Relaxed crystal structures

SiO2 (C2/m), relaxed in r2SCAN:
{"group": "C2/m", "cell": {"a": 18.711, "b": 13.549, "c": 7.631, "beta": 101.29}, "sites": [["Si", "8j", 0.0147, 0.1123, 0.8006], ["Si", "8j", 0.1449, 0.1151, 0.3991], ["Si", "8j", 0.1625, 0.2044, 0.7686], ["Si", "8j", 0.246, 0.114, 0.1211], ["O", "4g", 0, 0.1232, 0], ["O", "4i", 0.0401, 0, 0.7704], ["O", "4i", 0.1576, 0, 0.4491], ["O", "4i", 0.2695, 0, 0.1503], ["O", "8j", 0.0589, 0.1379, 0.3404], ["O", "8j", 0.0774, 0.1877, 0.7714], ["O", "8j", 0.1778, 0.1803, 0.5722], ["O", "8j", 0.1827, 0.3184, 0.8162], ["O", "8j", 0.185, 0.1423, 0.2366], ["O", "8j", 0.2123, 0.1328, 0.9125]]}

YSiO3F (P-62c), relaxed in r2SCAN:
{"group": "P-62c", "cell": {"a": 6.632, "c": 10.888}, "sites": [["Y", "6g", 0.3425, 0, 0], ["Si", "6h", 0.5821, 0.9492, 0.25], ["O", "6h", 0.5805, 0.6968, 0.25], ["O", "12i", 0.6865, 0.0721, 0.1211], ["F", "2a", 0, 0, 0], ["F", "4f", "1/3", "2/3", 0.0511]]}
